Relaxed structures: P63/mmc Ti3Al(10-10) on P21/c ZrO2(110)

3 cells of Ti3Al(10-10) on 2 of ZrO2(110), with [1-213] along [1-10]; the film is strained by −0.4% and −2.3% in the plane and +1.3% along its normal. The learned potential PET-MAD placed the film on the substrate, for up to three pairs of terminations. DFT then relaxed up to 6 Å on each side of the interface, with the rest of the substrate held and the rest of the film rigid, and the same atoms of each slab alone.

The strained slab of P63/mmc Ti3Al(10-10) alone (18 Al and 54 Ti atoms), relaxed in r2SCAN+rVV10:
72
Lattice="-0.8306 7.2795 0 -10.6364 0 0 0 0 26.88" pbc="T T F"
Ti -5.237 0.1 6.85
Ti -3.849 2.398 6.849
Ti -7.672 4.824 6.849
Ti -0.858 7.252 6.849
Ti -9.059 2.526 6.85
Ti -2.245 4.953 6.85
Al -7.95 0.036 7.52
Al -1.136 2.462 7.52
Al -4.958 4.889 7.519
Ti -2.632 0.036 7.692
Ti -6.454 2.463 7.692
Ti -10.276 4.889 7.693
Ti -9.862 1.248 9.155
Ti -3.048 3.675 9.155
Ti -6.87 6.101 9.155
Al -4.543 1.248 9.276
Al -8.365 3.675 9.276
Al -1.551 6.102 9.276
Ti -1.893 1.223 10.088
Ti -7.193 1.273 10.087
Ti -5.716 3.65 10.088
Ti -11.015 3.699 10.087
Ti -9.538 6.076 10.088
Ti -4.201 6.126 10.087
Ti -10.613 0.011 11.767
Ti -5.287 0.057 11.766
Ti -3.799 2.438 11.767
Ti -9.11 2.483 11.766
Ti -7.621 4.864 11.767
Ti -2.296 4.91 11.766
Al -2.632 0.034 12.602
Al -6.455 2.46 12.602
Al -10.277 4.887 12.602
Ti -7.951 0.034 12.663
Ti -1.137 2.46 12.663
Ti -4.96 4.887 12.663
Ti -4.542 1.247 14.22
Ti -8.365 3.674 14.22
Ti -1.551 6.1 14.22
Al -9.86 1.246 14.28
Al -3.046 3.673 14.28
Al -6.868 6.099 14.28
Ti -7.206 1.222 15.115
Ti -1.883 1.268 15.118
Ti -11.029 3.649 15.115
Ti -5.705 3.695 15.118
Ti -9.528 6.121 15.118
Ti -4.215 6.075 15.115
Ti -5.29 0.023 16.8
Ti -10.606 0.056 16.799
Ti -9.112 2.45 16.8
Ti -3.792 2.483 16.799
Ti -7.614 4.91 16.799
Ti -2.299 4.877 16.8
Al -7.95 0.04 17.6
Al -1.136 2.467 17.6
Al -4.958 4.893 17.6
Ti -2.631 0.04 17.707
Ti -6.453 2.466 17.707
Ti -10.276 4.893 17.707
Ti -9.858 1.251 19.186
Ti -3.045 3.678 19.186
Ti -6.867 6.104 19.186
Al -4.542 1.253 19.327
Al -8.364 3.68 19.327
Al -1.55 6.106 19.327
Ti -7.24 1.2 20.033
Ti -1.846 1.305 20.037
Ti -0.426 3.626 20.033
Ti -5.668 3.731 20.037
Ti -4.248 6.053 20.033
Ti -9.49 6.158 20.037

The interface (18 Al, 80 O, 54 Ti and 40 Zr atoms), relaxed in r2SCAN+rVV10:
192
Lattice="-0.8306 7.2795 0 -10.6364 0 0 0 0 46.08" pbc="T T F"
O -7.856 4.173 7.127
O -2.538 4.173 7.127
O -10.375 4.269 7.183
O -5.057 4.269 7.183
O -7.554 7.166 7.258
O -2.236 7.166 7.258
O -9.332 0.494 7.464
O -4.014 0.494 7.464
Zr -9.202 2.585 7.501
Zr -3.884 2.585 7.501
Zr -9.099 5.926 7.628
Zr -3.781 5.926 7.628
O -10.879 2.266 8.622
O -5.561 2.266 8.622
Zr -6.532 4.085 8.755
Zr -1.214 4.085 8.755
Zr -5.697 0.221 8.909
Zr -0.379 0.221 8.909
O -8.201 2.708 9.152
O -2.883 2.708 9.152
O -10.58 5.817 9.218
O -5.261 5.817 9.218
O -7.942 5.721 9.334
O -2.624 5.721 9.334
O -6.898 0.65 10.682
O -1.58 0.65 10.682
O -9.55 0.74 10.763
O -4.232 0.74 10.763
O -6.539 3.644 10.852
O -1.221 3.644 10.852
Zr -9.193 6.253 10.993
Zr -3.875 6.253 10.993
Zr -8.265 2.401 11.197
Zr -2.947 2.401 11.197
O -9.199 4.216 11.437
O -3.881 4.216 11.437
O -10.942 5.966 12.165
O -5.623 5.966 12.165
Zr -5.677 0.512 12.474
Zr -0.359 0.512 12.474
Zr -10.941 3.964 12.667
Zr -5.623 3.964 12.667
O -8.283 6.591 12.773
O -2.964 6.591 12.773
O -9.709 2.185 12.882
O -7.05 2.24 12.935
O -4.391 2.185 12.882
O -1.732 2.24 12.935
O -6.909 4.419 14.328
O -1.591 4.419 14.328
O -9.568 4.474 14.381
O -4.25 4.474 14.381
O -5.676 0.068 14.489
O -0.358 0.068 14.489
Zr -8.336 2.695 14.596
Zr -3.018 2.695 14.596
Zr -8.282 6.147 14.788
Zr -2.963 6.147 14.788
O -8.335 0.693 15.097
O -3.017 0.693 15.097
O -10.111 2.43 15.804
O -4.793 2.43 15.804
Zr -10.995 4.255 16.113
Zr -5.677 4.255 16.113
Zr -10.11 0.428 16.305
Zr -4.792 0.428 16.305
O -7.452 3.055 16.412
O -2.134 3.055 16.412
O -9.709 5.928 16.52
O -4.391 5.928 16.52
O -7.05 5.983 16.573
O -1.732 5.983 16.573
O -8.738 0.938 18.019
O -6.079 0.883 17.966
O -3.419 0.938 18.019
O -0.76 0.883 17.966
O -10.995 3.811 18.128
O -5.676 3.811 18.128
Zr -8.336 6.438 18.234
Zr -3.018 6.438 18.234
Zr -7.451 2.611 18.427
Zr -2.133 2.611 18.427
O -8.335 4.436 18.736
O -3.017 4.436 18.736
O -10.151 6.168 19.4
O -4.81 6.163 19.407
Zr -10.165 0.714 19.771
Zr -4.838 0.711 19.775
Zr -10.111 4.181 19.933
Zr -4.785 4.166 19.91
O -8.877 2.384 20.134
O -7.474 6.838 20.063
O -2.187 6.857 20.098
O -6.212 2.449 20.208
O -3.546 2.376 20.196
O -0.906 2.475 20.253
O -6.134 4.653 21.508
O -3.462 4.623 21.614
O -8.755 4.712 21.567
O -0.825 4.67 21.593
O -10.094 0.2 21.776
O -4.777 0.268 21.781
Zr -7.542 2.937 21.821
Zr -2.207 2.932 21.9
Zr -7.388 6.404 22.069
Zr -2.05 6.416 22.108
O -7.393 0.972 22.409
O -2.113 0.983 22.525
O -9.394 2.622 22.898
Zr -4.932 4.56 23.232
Zr -10.178 4.441 23.277
O -4.021 2.704 23.487
Zr -9.08 0.641 23.626
O -8.815 6.056 23.648
Zr -3.837 0.536 23.723
O -6.767 3.442 23.689
O -3.426 5.993 23.695
O -1.412 3.473 23.766
O -6.105 6.18 23.882
O -0.81 6.432 24.084
Ti -8.341 5.681 25.511
Al -3.118 5.833 25.532
Ti -4.369 2.949 25.56
Ti -6.992 3.256 25.574
Ti -0.604 0.824 25.663
Ti -1.683 3.324 25.66
Al -5.962 0.8 25.849
Al -9.651 3.199 25.848
Ti -10.932 5.711 26.098
Ti -5.703 5.6 26.272
Ti -8.622 0.829 26.604
Ti -3.274 0.849 26.612
Ti -3.59 4.464 27.92
Ti -10.567 2.083 28.12
Ti -5.264 2.087 28.129
Ti -8.872 4.475 28.08
Ti -2.1 6.873 28.055
Ti -7.436 6.877 28.199
Al -0.967 4.499 28.818
Ti -2.535 2.041 28.942
Al -7.851 2.053 28.914
Ti -6.265 4.502 28.915
Al -4.796 6.87 28.891
Ti -10.127 6.922 28.973
Ti -5.9 0.836 30.504
Ti -9.722 3.262 30.504
Ti -2.908 5.689 30.504
Al -0.581 0.835 30.565
Al -4.404 3.261 30.565
Al -8.226 5.688 30.565
Ti -8.564 0.811 31.399
Ti -3.24 0.857 31.402
Ti -1.75 3.237 31.399
Ti -7.063 3.283 31.402
Ti -10.885 5.71 31.402
Ti -5.572 5.664 31.399
Ti -10.474 2.026 33.086
Ti -5.149 2.072 33.085
Ti -8.971 4.499 33.085
Ti -3.66 4.453 33.086
Ti -7.482 6.879 33.086
Ti -2.157 6.925 33.085
Al -2.494 2.049 33.922
Al -6.316 4.475 33.922
Al -10.139 6.902 33.922
Ti -7.813 2.049 33.982
Ti -0.999 4.475 33.982
Ti -4.821 6.902 33.982
Ti -0.58 0.838 35.523
Ti -4.403 3.265 35.523
Ti -8.225 5.691 35.523
Al -5.902 0.838 35.582
Al -9.724 3.264 35.582
Al -2.91 5.691 35.582
Ti -8.572 0.838 36.44
Ti -3.231 0.835 36.433
Ti -7.053 3.262 36.433
Ti -1.758 3.264 36.44
Ti -10.876 5.688 36.433
Ti -5.58 5.691 36.44
Ti -5.144 2.034 38.061
Ti -10.473 2.074 38.065
Ti -8.966 4.461 38.061
Ti -3.659 4.501 38.065
Ti -7.481 6.928 38.065
Ti -2.152 6.887 38.061
Al -7.812 2.055 38.903
Al -0.998 4.482 38.903
Al -4.82 6.908 38.903
Ti -2.494 2.057 38.983
Ti -6.316 4.484 38.983
Ti -10.138 6.91 38.983

The strained slab of P63/mmc Ti3Al(10-10) alone (18 Al and 54 Ti atoms), relaxed in r2SCAN+rVV10:
72
Lattice="-0.8306 7.2795 0 -10.6364 0 0 0 0 26.88" pbc="T T F"
Ti -0.498 0.769 6.681
Ti -4.321 3.197 6.681
Ti -8.142 5.623 6.681
Al -5.816 0.769 6.772
Al -9.638 3.195 6.772
Al -2.824 5.622 6.772
Ti -8.487 0.763 7.602
Ti -3.143 0.775 7.603
Ti -6.965 3.201 7.603
Ti -1.673 3.19 7.602
Ti -10.787 5.628 7.603
Ti -5.495 5.616 7.602
Ti -10.395 1.985 9.279
Ti -5.056 1.977 9.278
Ti -8.879 4.404 9.278
Ti -3.581 4.411 9.279
Ti -7.403 6.837 9.279
Ti -2.064 6.83 9.278
Al -7.726 1.981 10.065
Al -0.912 4.407 10.065
Al -4.734 6.834 10.065
Ti -2.408 1.98 10.174
Ti -6.23 4.406 10.174
Ti -10.052 6.833 10.174
Ti -5.813 0.769 11.705
Ti -9.636 3.195 11.705
Ti -2.822 5.622 11.705
Al -0.495 0.768 11.766
Al -4.317 3.195 11.766
Al -8.139 5.621 11.766
Ti -8.477 0.744 12.601
Ti -3.154 0.79 12.604
Ti -6.976 3.217 12.604
Ti -1.663 3.17 12.601
Ti -10.799 5.643 12.604
Ti -5.486 5.597 12.601
Ti -10.388 1.96 14.287
Ti -5.062 2.005 14.287
Ti -8.885 4.432 14.287
Ti -3.574 4.386 14.287
Ti -7.396 6.813 14.287
Ti -2.071 6.858 14.287
Al -2.407 1.982 15.123
Al -6.23 4.408 15.123
Al -10.052 6.835 15.123
Ti -7.727 1.982 15.184
Ti -0.913 4.408 15.184
Ti -4.735 6.835 15.184
Ti -0.494 0.771 16.724
Ti -4.316 3.198 16.724
Ti -8.139 5.624 16.724
Al -5.816 0.771 16.784
Al -9.638 3.197 16.784
Al -2.824 5.624 16.784
Ti -8.485 0.771 17.641
Ti -3.145 0.769 17.635
Ti -6.967 3.195 17.635
Ti -1.671 3.197 17.641
Ti -10.789 5.622 17.635
Ti -5.494 5.624 17.641
Ti -10.387 2.008 19.266
Ti -5.057 1.968 19.262
Ti -8.879 4.394 19.262
Ti -3.573 4.434 19.266
Ti -2.065 6.821 19.262
Ti -7.395 6.861 19.266
Al -7.725 1.988 20.104
Al -0.911 4.415 20.104
Al -4.733 6.841 20.104
Ti -2.407 1.99 20.185
Ti -6.23 4.417 20.185
Ti -10.052 6.843 20.185
